Relaxed point defects in CdO (Fm-3m)

Each is one defect in a periodic cell, named by the atoms that it adds and removes. Nearby atoms may have rearranged, and its site needn't be the most stable one. Unless it was free, the lattice is the bulk crystal's, which may come from another functional.

F in place of one O atom (Cd64FO63, charge +1), relaxed in r2SCAN:
128
Lattice="-9.4117 0 9.4117 0 9.4117 9.4117 -9.4117 9.4117 0" pbc="T T T"
Cd -4.707 4.704 0.002
O -2.385 2.353 2.353
Cd -0.093 2.353 2.353
O -4.704 4.707 2.353
Cd -2.359 4.712 2.353
O -7.058 7.026 2.353
Cd -4.7 7.052 2.353
Cd -7.058 9.319 2.353
O -9.38 9.443 2.353
Cd -4.707 0.002 4.705
O -4.704 2.353 4.707
Cd -2.359 2.353 4.711
Cd -9.41 4.704 4.704
O -7.058 4.707 4.707
Cd -4.707 4.705 4.704
O -2.348 4.702 4.702
Cd -0.001 4.708 4.708
Cd -11.764 7.059 4.709
O -9.407 7.063 4.702
Cd -7.058 7.052 4.711
O -4.709 7.063 4.702
Cd -2.352 7.059 4.709
O -11.76 9.416 4.702
Cd -9.413 9.411 4.707
O -7.058 9.443 4.675
Cd -4.704 9.41 4.707
O -9.38 11.766 4.674
Cd -7.058 11.765 4.799
O -7.059 2.353 7.026
Cd -4.7 2.353 7.052
Cd -11.764 4.709 7.059
O -9.407 4.702 7.063
Cd -7.058 4.712 7.052
O -4.709 4.702 7.062
Cd -2.352 4.709 7.059
Cd -14.114 7.059 7.059
O -11.764 7.059 7.059
Cd -9.414 7.059 7.059
O -7.059 7.059 7.059
Cd -4.702 7.059 7.059
O -2.353 7.059 7.059
Cd -0.002 7.059 7.058
O -14.122 9.416 7.063
Cd -11.765 9.409 7.059
O -9.408 9.416 7.054
Cd -7.058 9.407 7.065
O -4.71 9.416 7.055
Cd -2.353 9.409 7.059
O -11.765 11.765 7.059
Cd -9.417 11.765 7.065
O -7.058 11.765 7.092
Cd -4.7 11.765 7.065
O -9.407 14.114 7.055
Cd -7.058 14.123 7.065
Cd -7.059 2.353 9.318
O -9.38 2.353 9.443
O -11.76 4.702 9.416
Cd -9.412 4.707 9.411
O -7.058 4.675 9.443
Cd -4.703 4.708 9.41
O -14.122 7.064 9.416
Cd -11.765 7.059 9.409
O -9.408 7.055 9.416
Cd -7.058 7.065 9.406
O -4.709 7.055 9.416
Cd -2.353 7.059 9.409
O -16.47 9.443 9.443
Cd -14.116 9.411 9.411
O -11.769 9.416 9.416
Cd -9.41 9.414 9.413
O -7.059 9.41 9.41
Cd -4.707 9.414 9.414
O -2.349 9.416 9.416
Cd -0.001 9.41 9.41
O -14.148 11.765 9.442
Cd -11.758 11.765 9.406
O -9.413 11.765 9.41
Cd -7.059 11.765 9.42
O -4.704 11.765 9.411
Cd -2.359 11.765 9.406
O -11.768 14.114 9.416
Cd -9.41 14.116 9.413
O -7.059 14.119 9.41
O -9.407 16.474 9.415
Cd -7.059 16.464 9.406
O -9.38 4.675 11.765
Cd -7.058 4.799 11.765
O -11.764 7.059 11.765
Cd -9.417 7.065 11.764
O -7.058 7.092 11.765
Cd -4.7 7.065 11.765
O -14.148 9.443 11.765
Cd -11.758 9.407 11.765
O -9.413 9.41 11.765
Cd -7.058 9.421 11.765
O -4.704 9.411 11.765
Cd -2.359 9.407 11.765
F -16.47 11.765 11.764
Cd -14.024 11.765 11.765
O -11.732 11.765 11.765
Cd -9.403 11.765 11.765
O -7.058 11.765 11.765
Cd -4.714 11.765 11.765
O -14.148 14.087 11.764
Cd -11.758 14.123 11.765
O -9.413 14.119 11.764
Cd -7.058 14.109 11.765
O -11.764 16.471 11.765
Cd -9.417 16.464 11.764
O -9.407 7.055 14.113
Cd -7.058 7.066 14.123
O -11.768 9.416 14.114
Cd -9.409 9.414 14.116
O -7.058 9.411 14.119
O -14.148 11.765 14.087
Cd -11.758 11.765 14.123
O -9.413 11.765 14.119
Cd -7.058 11.765 14.109
O -16.47 14.087 14.087
Cd -14.116 14.119 14.119
O -11.768 14.114 14.114
O -14.121 16.467 14.114
O -9.407 9.416 16.474
Cd -7.059 9.407 16.464
O -11.765 11.765 16.471
Cd -9.417 11.765 16.464
O -14.121 14.114 16.467
O -16.47 16.471 16.471
